Relaxed structures: Fd-3m Ca2Ta2O7(110) on Fm-3m PbS(110)

1 cell of Ca2Ta2O7(110) on 3 of PbS(110), with [1-10] along [1-1-2]; the film is strained by −1.1% and −1.1% in the plane and +0.7% along its normal. The learned potential PET-MAD placed the film on the substrate, for up to three pairs of terminations. DFT then relaxed up to 6 Å on each side of the interface, with the rest of the substrate held and the rest of the film rigid, and the same atoms of each slab alone.

The interface (20 Ca, 70 O, 33 Pb, 33 S and 20 Ta atoms), relaxed in r2SCAN+rVV10:
176
Lattice="4.2033 5.9444 0 -8.4066 5.9444 0 0 0 56" pbc="T T F"
Pb 0.002 0.223 6.915
Pb -4.202 6.167 6.915
Pb 0.002 6.167 6.915
S -0.003 2.885 6.99
S -4.206 8.829 6.99
S -0.003 8.829 6.99
Pb -2.104 3.016 8.833
Pb 2.099 3.016 8.833
S -6.305 5.978 8.765
S -2.101 5.978 8.765
S 2.102 5.978 8.765
Pb -2.104 8.96 8.833
Pb -0.002 0.081 11.135
Pb -4.205 6.025 11.135
Pb -0.002 6.025 11.135
S 0.002 2.871 11.163
S -4.201 8.815 11.163
S 0.002 8.815 11.163
Pb -2.102 2.972 13.158
Pb 2.102 2.972 13.158
S -6.305 5.944 13.158
S -2.102 5.944 13.158
S 2.102 5.944 13.158
Pb -2.102 8.917 13.158
Pb 0 0 15.26
S -4.203 2.972 15.26
S 0 2.972 15.26
Pb -4.203 5.944 15.26
Pb 0 5.944 15.26
S -4.203 8.917 15.26
Pb -2.102 2.972 17.362
Pb 2.102 2.972 17.362
S -6.305 5.944 17.362
S -2.102 5.944 17.362
S 2.102 5.944 17.362
Pb -2.102 8.917 17.362
Pb 0 0 19.463
S -4.203 2.972 19.463
S 0 2.972 19.463
Pb -4.203 5.944 19.463
Pb 0 5.944 19.463
S -4.203 8.917 19.463
Pb -2.102 2.972 21.565
Pb 2.102 2.972 21.565
S -6.305 5.944 21.565
S -2.102 5.944 21.565
S 2.102 5.944 21.565
Pb -2.102 8.917 21.565
Pb -0.02 0.013 23.618
S -4.206 3.012 23.616
S -0.048 2.961 23.631
Pb -4.207 5.908 23.581
Pb 0.02 6.013 23.631
S -4.209 8.967 23.617
S -1.993 5.986 25.733
Pb -1.94 2.914 25.845
S -6.249 6.003 25.822
Pb -2.245 9.066 25.784
Pb 2.041 3.042 25.919
S 1.972 5.979 25.855
Pb -4.2 6.209 27.468
Pb 0.024 5.749 27.662
S -4.276 8.984 27.743
S -4.267 3.144 27.821
S -0.018 3.085 27.874
Pb -7.594 5.407 29.514
O -5.122 5.5 29.931
Ta -4.787 3.624 30.045
O -2.398 9.105 30.12
Ca -2.392 6.597 30.297
O -2.798 4.051 30.64
O -0.203 7.602 30.666
O -0.543 5.148 31.558
O -1.889 1.632 31.795
O -7.641 5.593 31.778
Ta -1.575 3.55 31.978
Ta 0.637 6.623 32.048
O -5.81 8.831 32.033
O -5.028 3.883 32.134
Ca -5.498 6.428 32.089
O -3.322 7.037 32.139
Ca -3.456 9.292 32.195
O -0.057 3.025 33.191
O 1.629 5.364 33.207
O -2.592 3.962 33.475
O -0.13 7.453 33.511
Ta 1.812 3.434 33.583
Ca -0.355 0.529 33.678
Ta -4.595 3.549 33.913
Ca -2.508 6.499 34.105
O -4.747 5.399 34.336
O -6.448 7.491 34.257
O -2.196 9.001 34.329
O -4.757 9.871 34.271
O -1.333 1.226 35.61
O -3.925 3.076 35.732
Ca -1.298 3.467 35.737
O 1.222 3.874 35.687
O -7.229 5.394 35.718
Ta -5.651 6.522 35.729
O -3.971 7.549 35.721
Ta -3.56 9.478 35.73
O -1.357 5.701 35.78
Ca 0.766 6.401 35.76
O -4.807 5.418 37.136
O -6.434 7.564 37.135
O -2.234 9.047 37.135
O -4.8 9.875 37.141
Ca -0.368 0.549 37.559
Ta -4.571 3.519 37.557
Ta 1.738 3.517 37.559
Ca -2.467 6.488 37.559
O -0.133 3.108 37.981
O -2.7 3.932 37.979
O 1.498 5.418 37.979
O -0.127 7.563 37.979
O -1.88 1.616 39.41
Ta -1.418 3.519 39.412
O -5.14 3.926 39.413
O -0.956 5.422 39.415
O -7.731 5.755 39.412
Ca -5.621 6.49 39.411
Ta 0.685 6.49 39.41
O -3.509 7.228 39.412
O -6.101 9.053 39.412
Ca -3.515 9.463 39.412
O -0.133 3.102 40.843
O -2.698 3.93 40.849
O 1.498 5.418 40.844
O -0.129 7.564 40.843
Ca -0.365 0.544 41.267
Ta -4.567 3.517 41.267
Ta 1.734 3.519 41.265
Ca -2.469 6.493 41.267
O -4.807 5.418 41.687
O -6.432 7.564 41.688
O -2.235 9.053 41.69
O -4.801 9.876 41.688
O -1.407 1.284 43.121
O -3.999 3.109 43.12
Ca -1.413 3.519 43.12
O 1.165 3.926 43.121
O -7.261 5.422 43.123
O -1.426 5.755 43.12
Ta -5.62 6.49 43.119
Ca 0.684 6.49 43.12
O -3.981 7.561 43.119
Ta -3.52 9.463 43.121
O -4.734 5.405 44.537
O -6.402 7.545 44.521
O -2.199 8.987 44.537
O -4.771 9.847 44.525
Ca -2.571 6.561 44.838
Ta -4.628 3.56 44.896
Ca -0.309 0.508 45.036
Ta 1.822 3.456 45.177
O -2.663 3.973 45.403
O -0.154 7.516 45.406
O -0.076 3.047 45.557
O 1.586 5.385 45.561
O -7.503 5.595 46.63
Ta -1.528 3.5 46.794
O -5.103 3.898 46.767
Ta 0.675 6.604 46.795
O -3.363 7.124 46.809
O -5.903 8.921 46.816
O -1.82 1.581 46.929
Ca -5.611 6.54 46.973
Ca -3.56 9.44 46.967
O -0.548 5.138 47.256
O -2.606 3.804 48.33
O 0.027 7.52 48.329
Ta -4.7 3.613 48.572
Ca -2.441 6.476 48.598
O -4.612 5.385 49.072
O -2.138 8.884 49.069

The strained slab of Fd-3m Ca2Ta2O7(110) alone (20 Ca, 70 O and 20 Ta atoms), relaxed in r2SCAN+rVV10:
110
Lattice="4.2033 5.9444 0 -8.4066 5.9444 0 0 0 33.6" pbc="T T F"
O -2.148 8.916 7.149
O -4.623 5.418 7.15
Ta -4.711 3.646 7.647
Ca -2.453 6.508 7.606
O -2.62 3.832 7.876
O 0.014 7.556 7.876
O -0.545 5.158 8.939
O -1.834 1.612 9.29
Ca -5.6 6.53 9.252
O -5.902 8.945 9.344
Ca -3.524 9.466 9.251
Ta -1.539 3.532 9.404
O -5.122 3.935 9.445
Ta 0.658 6.637 9.404
O -3.348 7.141 9.409
O -7.519 5.631 9.55
O -0.087 3.081 10.66
O 1.568 5.418 10.659
O -2.673 4.021 10.776
O -0.181 7.543 10.776
Ta 1.817 3.487 10.962
Ca -0.325 0.544 11.115
Ta -4.635 3.591 11.338
Ca -2.567 6.588 11.403
O -4.765 5.435 11.688
O -6.424 7.585 11.659
O -2.213 9.044 11.69
O -4.794 9.889 11.661
O -1.383 1.292 13.045
O -3.957 3.113 13.069
Ca -1.277 3.517 13.1
O 1.192 3.93 13.077
O -7.248 5.439 13.088
O -1.402 5.764 13.096
Ca 0.758 6.394 13.099
Ta -5.67 6.57 13.092
O -3.983 7.587 13.095
Ta -3.585 9.519 13.095
O -4.824 5.456 14.508
O -6.451 7.602 14.506
O -2.252 9.085 14.507
O -4.817 9.913 14.513
Ca -0.385 0.587 14.931
Ta -4.588 3.558 14.929
Ta 1.72 3.555 14.931
Ca -2.484 6.527 14.931
O -0.15 3.147 15.353
O -2.717 3.97 15.351
O 1.481 5.456 15.351
O -0.145 7.602 15.351
O -1.897 1.655 16.782
Ta -1.435 3.557 16.784
O -5.158 3.964 16.784
O -0.973 5.46 16.787
O -7.749 5.793 16.784
Ca -5.638 6.528 16.783
Ta 0.668 6.529 16.782
O -3.526 7.266 16.784
O -6.118 9.091 16.784
Ca -3.532 9.502 16.784
O -0.15 3.141 18.215
O -2.716 3.969 18.221
O 1.481 5.456 18.216
O -0.147 7.602 18.215
Ca -0.383 0.582 18.639
Ta -4.585 3.555 18.639
Ta 1.717 3.558 18.637
Ca -2.487 6.531 18.639
O -4.824 5.456 19.059
O -6.45 7.602 19.06
O -2.252 9.091 19.061
O -4.819 9.914 19.059
O -1.424 1.322 20.492
O -4.017 3.147 20.492
Ca -1.431 3.557 20.492
O 1.147 3.964 20.493
O -7.278 5.46 20.495
O -1.444 5.793 20.492
Ta -5.638 6.529 20.491
Ca 0.667 6.528 20.492
O -3.999 7.599 20.491
Ta -3.537 9.502 20.493
O -4.752 5.443 21.909
O -6.42 7.584 21.893
O -2.217 9.025 21.909
O -4.789 9.885 21.896
Ca -2.588 6.599 22.21
Ta -4.646 3.598 22.268
Ca -0.326 0.546 22.408
Ta 1.805 3.495 22.549
O -2.681 4.011 22.775
O -0.172 7.554 22.778
O -0.093 3.086 22.929
O 1.568 5.423 22.933
O -7.521 5.633 24.002
O -5.12 3.936 24.139
Ta -1.545 3.538 24.166
Ta 0.657 6.642 24.167
O -3.38 7.162 24.18
O -5.921 8.959 24.188
O -1.838 1.619 24.301
Ca -5.628 6.578 24.345
Ca -3.578 9.479 24.339
O -0.566 5.176 24.628
O -2.624 3.842 25.702
O 0.01 7.559 25.701
Ta -4.718 3.651 25.944
Ca -2.459 6.514 25.97
O -4.63 5.423 26.444
O -2.156 8.922 26.441
